Relaxed surfaces of La7B36Al4 (I4/mmm)

Miller indices refer to the conventional cell with roughly a = 4.2 Å, c = 61.2 Å. A slab's termination, or an adsorbate's site, needn't be the most stable one. Unless it was free, the lattice is the bulk crystal's, which may come from another functional.

A (001) slab with Al6 beyond the crystal's formula (Al14B72La14), relaxed in r2SCAN:
100
Lattice="5.8962 0 0 0 5.8962 0 0 0 49.3793" pbc="T T F"
Al 0 0 7.917
Al 1.559 1.559 9.316
Al 4.337 1.559 9.316
Al 1.559 4.337 9.316
Al 4.337 4.337 9.316
Al 2.948 0 10.908
Al 0 2.948 10.908
La 0 0 12.308
La 2.948 2.948 12.405
B 2.948 0 13.038
B 0 2.948 13.038
B 2.065 0.884 14.304
B 3.831 0.884 14.304
B 0.884 2.065 14.304
B 5.012 2.065 14.304
B 0.884 3.831 14.304
B 5.012 3.831 14.304
B 2.065 5.012 14.304
B 3.831 5.012 14.304
B 2.948 0 15.552
B 0 2.948 15.552
La 0 0 16.378
La 2.948 2.948 16.363
B 2.948 0 17.216
B 0 2.948 17.216
B 2.064 0.883 18.461
B 3.832 0.883 18.461
B 0.883 2.064 18.461
B 5.013 2.064 18.461
B 0.883 3.832 18.461
B 5.013 3.832 18.461
B 2.064 5.013 18.461
B 3.832 5.013 18.461
B 2.948 0 19.706
B 0 2.948 19.706
La 0 0 20.539
La 2.948 2.948 20.549
B 2.948 0 21.369
B 0 2.948 21.369
B 2.064 0.884 22.614
B 3.832 0.884 22.614
B 0.884 2.064 22.614
B 5.012 2.064 22.614
B 0.884 3.832 22.614
B 5.012 3.832 22.614
B 2.064 5.012 22.614
B 3.832 5.012 22.614
B 2.948 0 23.858
B 0 2.948 23.858
La 0 0 24.69
La 2.948 2.948 24.69
B 2.948 0 25.521
B 0 2.948 25.521
B 2.064 0.884 26.765
B 3.832 0.884 26.765
B 0.884 2.064 26.765
B 5.012 2.064 26.765
B 0.884 3.832 26.765
B 5.012 3.832 26.765
B 2.064 5.012 26.765
B 3.832 5.012 26.765
B 2.948 0 28.011
B 0 2.948 28.011
La 0 0 28.84
La 2.948 2.948 28.831
B 2.948 0 29.673
B 0 2.948 29.673
B 2.064 0.883 30.918
B 3.832 0.883 30.918
B 0.883 2.064 30.918
B 5.013 2.064 30.918
B 0.883 3.832 30.918
B 5.013 3.832 30.918
B 2.064 5.013 30.918
B 3.832 5.013 30.918
B 2.948 0 32.163
B 0 2.948 32.163
La 0 0 33.001
La 2.948 2.948 33.016
B 2.948 0 33.827
B 0 2.948 33.827
B 2.065 0.884 35.076
B 3.831 0.884 35.076
B 0.884 2.065 35.076
B 5.012 2.065 35.076
B 0.884 3.831 35.076
B 5.012 3.831 35.076
B 2.065 5.012 35.076
B 3.831 5.012 35.076
B 2.948 0 36.341
B 0 2.948 36.341
La 2.948 2.948 36.975
La 0 0 37.072
Al 2.948 0 38.471
Al 0 2.948 38.471
Al 1.559 1.559 40.064
Al 4.337 1.559 40.064
Al 1.559 4.337 40.064
Al 4.337 4.337 40.064
Al 0 0 41.462

A (001) slab with Al2 beyond the crystal's formula (Al6B36La7), relaxed in r2SCAN:
49
Lattice="4.1692 0 0 0 4.1692 0 0 0 46.2622" pbc="T T F"
Al 2.085 0 7.642
Al 0 2.085 7.642
Al 2.085 2.085 9.305
La 0 0 10.806
B 2.085 2.085 11.466
B 2.085 0.837 12.741
B 0.837 2.085 12.741
B 3.333 2.085 12.741
B 2.085 3.333 12.741
B 2.085 2.085 13.993
La 0 0 14.794
B 2.085 2.085 15.656
B 2.085 0.835 16.901
B 0.835 2.085 16.901
B 3.334 2.085 16.901
B 2.085 3.334 16.901
B 2.085 2.085 18.146
La 0 0 18.987
B 2.085 2.085 19.809
B 2.085 0.834 21.055
B 0.834 2.085 21.055
B 3.335 2.085 21.055
B 2.085 3.335 21.055
B 2.085 2.085 22.3
La 0 0 23.131
B 2.085 2.085 23.962
B 2.085 0.834 25.207
B 0.834 2.085 25.207
B 3.335 2.085 25.207
B 2.085 3.335 25.207
B 2.085 2.085 26.453
La 0 0 27.275
B 2.085 2.085 28.116
B 2.085 0.835 29.361
B 0.835 2.085 29.361
B 3.334 2.085 29.361
B 2.085 3.334 29.361
B 2.085 2.085 30.607
La 0 0 31.468
B 2.085 2.085 32.269
B 2.085 0.837 33.521
B 0.837 2.085 33.521
B 3.333 2.085 33.521
B 2.085 3.333 33.521
B 2.085 2.085 34.796
La 0 0 35.457
Al 2.085 2.085 36.957
Al 2.085 0 38.62
Al 0 2.085 38.62

A (001) slab with Al4La2 beyond the crystal's formula (Al8B36La9), relaxed in r2SCAN:
53
Lattice="4.1692 0 0 0 4.1692 0 0 0 52.2937" pbc="T T F"
La 0 0 8.293
Al 2.085 2.085 9.095
Al 2.085 0 10.82
Al 0 2.085 10.82
Al 0 0 12.371
La 2.085 2.085 13.817
B 0 0 14.502
B 1.25 0 15.762
B 2.919 0 15.762
B 0 1.25 15.762
B 0 2.919 15.762
B 0 0 17.01
La 2.085 2.085 17.824
B 0 0 18.673
B 1.25 0 19.918
B 2.919 0 19.918
B 0 1.25 19.918
B 0 2.919 19.918
B 0 0 21.162
La 2.085 2.085 22.003
B 0 0 22.825
B 1.25 0 24.071
B 2.919 0 24.071
B 0 1.25 24.071
B 0 2.919 24.071
B 0 0 25.316
La 2.085 2.085 26.147
B 0 0 26.978
B 1.25 0 28.223
B 2.919 0 28.223
B 0 1.25 28.223
B 0 2.919 28.223
B 0 0 29.468
La 2.085 2.085 30.291
B 0 0 31.131
B 1.25 0 32.376
B 2.919 0 32.376
B 0 1.25 32.376
B 0 2.919 32.376
B 0 0 33.621
La 2.085 2.085 34.47
B 0 0 35.284
B 1.25 0 36.532
B 2.919 0 36.532
B 0 1.25 36.532
B 0 2.919 36.532
B 0 0 37.792
La 2.085 2.085 38.477
Al 0 0 39.923
Al 2.085 0 41.474
Al 0 2.085 41.474
Al 2.085 2.085 43.199
La 0 0 44.001

A (001) slab with Al6La2 beyond the crystal's formula (Al14B72La16), relaxed in r2SCAN:
102
Lattice="4.1692 0 0 0 8.3384 0 0 0 52.2937" pbc="T T F"
La 0 0.022 8.436
Al 2.085 6.148 9.087
Al 0 2.106 10.732
Al 2.085 4.047 10.724
Al 2.085 0.069 10.806
Al 0 6.228 10.806
Al 0 0.032 12.36
Al 0 4.144 12.357
La 2.085 2.086 13.832
La 2.085 6.261 13.84
B 0 0.002 14.5
B 0 4.164 14.495
B 1.25 0.001 15.764
B 2.92 0.001 15.764
B 0 1.25 15.766
B 0 2.92 15.763
B 1.25 4.169 15.762
B 2.919 4.169 15.762
B 0 5.419 15.759
B 0 7.088 15.764
B 0 -0.001 17.013
B 0 4.17 17.01
La 2.085 2.085 17.828
La 2.085 6.254 17.826
B 0 0.001 18.675
B 0 4.17 18.673
B 1.25 0.001 19.921
B 2.919 0.001 19.921
B 0 1.25 19.92
B 0 2.921 19.919
B 1.25 4.17 19.918
B 2.92 4.17 19.918
B 0 5.419 19.92
B 0 7.09 19.92
B 0 0.001 21.165
B 0 4.17 21.163
La 2.085 2.085 22.003
La 2.085 6.254 22.002
B 0 0 22.826
B 0 4.169 22.826
B 1.25 0 24.071
B 2.919 0 24.071
B 0 1.25 24.072
B 0 2.92 24.071
B 1.25 4.17 24.071
B 2.919 4.17 24.071
B 0 5.419 24.071
B 0 7.089 24.072
B 0 0 25.316
B 0 4.169 25.316
La 2.085 2.085 26.146
La 2.085 6.253 26.148
B 0 0 26.978
B 0 4.169 26.978
B 1.25 0 28.222
B 2.919 0 28.222
B 0 1.25 28.222
B 0 2.919 28.222
B 1.25 4.169 28.223
B 2.919 4.169 28.223
B 0 5.419 28.223
B 0 7.088 28.222
B 0 0 29.467
B 0 4.169 29.468
La 2.085 2.084 30.292
La 2.085 6.254 30.291
B 0 -0.001 31.129
B 0 4.168 31.13
B 0 1.249 32.374
B 0 2.919 32.374
B 1.25 4.169 32.375
B 2.92 4.169 32.375
B 0 5.418 32.375
B 0 7.088 32.374
B 1.25 8.338 32.373
B 2.919 8.338 32.373
B 0 -0.001 33.619
B 0 4.168 33.621
La 2.085 2.085 34.468
La 2.085 6.253 34.466
B 0 0.001 35.28
B 0 4.168 35.284
B 1.25 -0.001 36.53
B 2.92 -0.001 36.53
B 0 1.25 36.53
B 0 2.92 36.535
B 1.25 4.169 36.532
B 2.919 4.169 36.532
B 0 5.418 36.531
B 0 7.088 36.528
B 0 4.174 37.799
B 0 8.337 37.793
La 2.085 2.077 38.454
La 2.085 6.252 38.461
Al 0 4.195 39.937
Al 0 8.306 39.934
Al 0 2.11 41.488
Al 2.085 8.27 41.488
Al 2.085 4.291 41.57
Al 0 6.232 41.561
Al 2.085 2.19 43.206
La 0 8.316 43.858

A (001) slab with Al4La2 beyond the crystal's formula (Al12B72La16), relaxed in r2SCAN:
100
Lattice="5.8962 0 0 0 5.8962 0 0 0 52.2937" pbc="T T F"
Al 2.512 0.437 8.853
La 4.673 4.165 9.703
Al 1.199 1.75 10.788
Al 4.131 1.208 10.874
Al 1.737 4.713 10.873
Al 3.065 3.052 12.328
Al 5.791 5.778 12.328
La 2.929 0.017 13.849
La 0.034 2.913 13.824
B 2.965 2.962 14.485
B 5.88 5.877 14.485
B 0.882 0.878 15.752
B 5.013 0.879 15.759
B 2.068 2.064 15.752
B 3.835 2.067 15.759
B 2.067 3.83 15.759
B 3.833 3.83 15.77
B 0.88 5.008 15.759
B 5.012 5.009 15.77
B 0.002 0 17.01
B 2.946 2.945 17.009
La 5.895 2.948 17.828
La 2.949 5.894 17.83
B 0.002 0.001 18.673
B 2.945 2.945 18.673
B 0.884 0.883 19.921
B 5.013 0.883 19.919
B 2.064 2.063 19.921
B 3.832 2.064 19.919
B 2.064 3.83 19.919
B 3.831 3.831 19.917
B 0.883 5.011 19.919
B 5.012 5.012 19.917
B 2.948 2.947 21.163
B 0 5.895 21.163
La 2.948 0 21.999
La 0 2.947 22
B 2.948 2.948 22.826
B 0 5.895 22.826
B 0.884 0.884 24.071
B 5.012 0.883 24.071
B 2.064 2.064 24.071
B 3.832 2.064 24.071
B 2.064 3.832 24.071
B 3.832 3.832 24.071
B 0.884 5.012 24.071
B 5.012 5.012 24.071
B 0 0 25.316
B 2.948 2.948 25.316
La 2.948 0 26.147
La 0 2.948 26.147
B 0 0 26.978
B 2.948 2.948 26.978
B 0.884 0.884 28.222
B 5.012 0.884 28.223
B 2.064 2.065 28.223
B 3.832 2.064 28.223
B 2.064 3.832 28.223
B 3.832 3.832 28.222
B 0.884 5.013 28.223
B 5.012 5.013 28.222
B 0 0.001 29.468
B 2.948 2.948 29.468
La 2.949 0 30.295
La 0 2.949 30.294
B 0 0.001 31.13
B 2.948 2.949 31.13
B 0.884 0.884 32.377
B 5.013 0.885 32.374
B 2.065 2.066 32.377
B 3.832 2.066 32.375
B 2.064 3.833 32.374
B 3.832 3.833 32.373
B 0.883 5.013 32.375
B 5.012 5.014 32.373
B 2.951 2.951 33.621
B 5.894 5.895 33.621
La 2.947 0.002 34.464
La 0.001 2.948 34.466
B 5.894 0 35.284
B 2.95 2.952 35.284
B 0.884 0.887 36.524
B 5.016 0.889 36.535
B 2.063 2.066 36.524
B 3.829 2.067 36.535
B 2.061 3.83 36.535
B 3.828 3.832 36.542
B 0.883 5.017 36.535
B 5.014 5.018 36.542
B 0.016 0.019 37.808
B 2.931 2.934 37.808
La 2.967 5.879 38.444
La 5.863 2.983 38.47
Al 0.105 0.119 39.966
Al 2.831 2.844 39.965
Al 4.159 1.183 41.42
Al 1.766 4.688 41.419
Al 4.698 4.146 41.506
La 1.224 1.731 42.591
Al 3.384 5.46 43.44

A (001) slab with Al2B70La14 beyond the crystal's formula (Al10B142La28), relaxed in r2SCAN:
180
Lattice="4.1692 0 0 0 8.3384 0 0 0 73.7673" pbc="T T F"
Al 0 8.336 9.282
La 2.085 2.253 9.391
La 2.085 6.081 9.391
B 0 4.167 9.922
B 0 1.257 11.148
B 0 7.077 11.148
B 0 2.918 11.228
B 1.247 4.167 11.233
B 2.923 4.167 11.233
B 0 5.416 11.228
B 1.261 8.337 11.171
B 2.908 8.337 11.171
B 0 8.337 12.389
B 0 4.167 12.474
La 2.085 2.053 13.208
La 2.085 6.282 13.208
B 0 4.167 14.12
B 0 8.337 14.071
B 0 1.246 15.33
B 0 7.088 15.33
B 1.249 8.337 15.328
B 2.92 8.337 15.328
B 0 2.918 15.352
B 1.249 4.167 15.354
B 2.92 4.167 15.354
B 0 5.417 15.352
B 0 4.167 16.596
B 0 8.337 16.573
La 2.085 2.08 17.434
La 2.085 6.255 17.434
B 0 8.337 18.24
B 0 4.167 18.255
B 0 1.248 19.49
B 0 2.917 19.496
B 1.251 4.167 19.498
B 2.919 4.167 19.498
B 0 5.418 19.496
B 0 7.087 19.49
B 1.25 8.337 19.489
B 2.919 8.337 19.489
B 0 4.168 20.742
B 0 8.337 20.735
La 2.085 2.081 21.567
La 2.085 6.254 21.567
B 0 4.168 22.401
B 0 8.337 22.397
B 0 1.248 23.643
B 0 2.917 23.645
B 1.25 4.168 23.645
B 2.919 4.168 23.645
B 0 5.418 23.645
B 0 7.087 23.643
B 1.25 8.337 23.643
B 2.919 8.337 23.643
B 0 4.168 24.89
B 0 8.337 24.888
La 2.085 2.084 25.709
La 2.085 6.252 25.709
B 0 4.168 26.552
B 0 8.337 26.55
B 0 1.248 27.795
B 0 2.918 27.796
B 1.25 4.168 27.795
B 2.919 4.168 27.795
B 0 5.417 27.796
B 0 7.088 27.795
B 1.25 8.337 27.794
B 2.919 8.337 27.794
B 0 4.168 29.04
B 0 8.337 29.039
La 2.085 2.083 29.896
La 2.085 6.252 29.896
B 0 4.168 30.701
B 0 8.337 30.701
B 0 1.249 31.949
B 0 2.917 31.95
B 1.251 4.168 31.95
B 2.918 4.168 31.95
B 0 5.419 31.95
B 0 7.086 31.949
B 1.251 8.337 31.949
B 2.918 8.337 31.949
B 0 4.168 33.212
B 0 8.337 33.211
La 2.085 2.083 33.863
La 2.085 6.253 33.863
Al 0 0 35.323
Al 0 4.169 35.323
Al 2.085 0 36.884
Al 0 2.084 36.883
Al 2.085 4.17 36.884
Al 0 6.254 36.883
Al 2.085 2.085 38.444
Al 2.085 6.254 38.444
La 0 0.001 39.904
La 0 4.17 39.904
B 2.085 2.086 40.556
B 2.085 6.255 40.556
B 2.085 0.835 41.818
B 0.834 2.086 41.818
B 3.336 2.086 41.818
B 2.085 3.337 41.818
B 2.085 5.004 41.818
B 0.834 6.255 41.818
B 3.336 6.255 41.818
B 2.085 7.506 41.818
B 2.085 2.086 43.066
B 2.085 6.255 43.067
La 0 0.002 43.871
La 0 4.171 43.871
B 2.085 2.086 44.727
B 2.085 6.255 44.728
B 2.085 0.837 45.971
B 0.835 2.086 45.972
B 3.334 2.086 45.972
B 2.085 3.336 45.971
B 2.085 5.006 45.972
B 0.835 6.255 45.973
B 3.334 6.255 45.973
B 2.085 7.505 45.972
B 2.085 2.086 47.216
B 2.085 6.255 47.217
La 0 0.002 48.059
La 0 4.17 48.059
B 2.085 2.086 48.877
B 2.085 6.255 48.879
B 2.085 0.836 50.122
B 0.834 2.086 50.123
B 3.335 2.086 50.123
B 2.085 3.336 50.122
B 2.085 5.005 50.124
B 0.834 6.255 50.125
B 3.335 6.255 50.125
B 2.085 7.505 50.124
B 2.085 2.086 51.366
B 2.085 6.255 51.37
La 0 0 52.2
La 0 4.173 52.2
B 2.085 2.086 53.026
B 2.085 6.256 53.032
B 2.085 0.836 54.271
B 0.834 2.086 54.269
B 3.335 2.086 54.269
B 2.085 3.336 54.271
B 2.085 5.005 54.277
B 0.834 6.256 54.279
B 3.335 6.256 54.279
B 2.085 7.506 54.277
B 2.085 2.086 55.512
B 2.085 6.256 55.528
La 0 4.174 56.333
La 0 8.337 56.333
B 2.085 2.086 57.171
B 2.085 6.256 57.194
B 2.085 0.837 58.415
B 0.835 2.086 58.413
B 3.334 2.086 58.413
B 2.085 3.336 58.415
B 2.085 5.008 58.437
B 0.836 6.256 58.44
B 3.333 6.256 58.44
B 2.085 7.504 58.437
B 2.085 2.086 59.647
B 2.085 6.256 59.697
La 0 4.201 60.559
La 0 8.311 60.56
B 2.085 2.087 61.294
B 2.085 6.256 61.378
B 2.085 0.837 62.54
B 0.838 2.087 62.534
B 3.331 2.087 62.534
B 2.085 3.336 62.54
B 2.085 4.997 62.619
B 0.824 6.256 62.597
B 3.346 6.256 62.597
B 2.085 7.515 62.619
B 2.085 2.087 63.846
La 0 0.173 64.376
La 0 4.001 64.376
Al 2.085 6.256 64.485

A (001) slab with Al4 beyond the crystal's formula (Al8B36La7), relaxed in r2SCAN:
51
Lattice="4.1692 0 0 0 4.1692 0 0 0 49.3793" pbc="T T F"
Al 0 0 7.515
Al 2.085 0 9.293
Al 0 2.085 9.293
Al 2.085 2.085 10.917
La 0 0 12.303
B 2.085 2.085 13.04
B 2.085 0.836 14.303
B 0.836 2.085 14.303
B 3.334 2.085 14.303
B 2.085 3.334 14.303
B 2.085 2.085 15.551
La 0 0 16.374
B 2.085 2.085 17.216
B 2.085 0.835 18.461
B 0.835 2.085 18.461
B 3.334 2.085 18.461
B 2.085 3.334 18.461
B 2.085 2.085 19.706
La 0 0 20.539
B 2.085 2.085 21.369
B 2.085 0.834 22.614
B 0.834 2.085 22.614
B 3.335 2.085 22.614
B 2.085 3.335 22.614
B 2.085 2.085 23.858
La 0 0 24.69
B 2.085 2.085 25.521
B 2.085 0.834 26.765
B 0.834 2.085 26.765
B 3.335 2.085 26.765
B 2.085 3.335 26.765
B 2.085 2.085 28.011
La 0 0 28.841
B 2.085 2.085 29.674
B 2.085 0.835 30.919
B 0.835 2.085 30.919
B 3.334 2.085 30.919
B 2.085 3.334 30.919
B 2.085 2.085 32.164
La 0 0 33.006
B 2.085 2.085 33.828
B 2.085 0.836 35.077
B 0.836 2.085 35.077
B 3.334 2.085 35.077
B 2.085 3.334 35.077
B 2.085 2.085 36.339
La 0 0 37.076
Al 2.085 2.085 38.463
Al 2.085 0 40.086
Al 0 2.085 40.086
Al 0 0 41.864
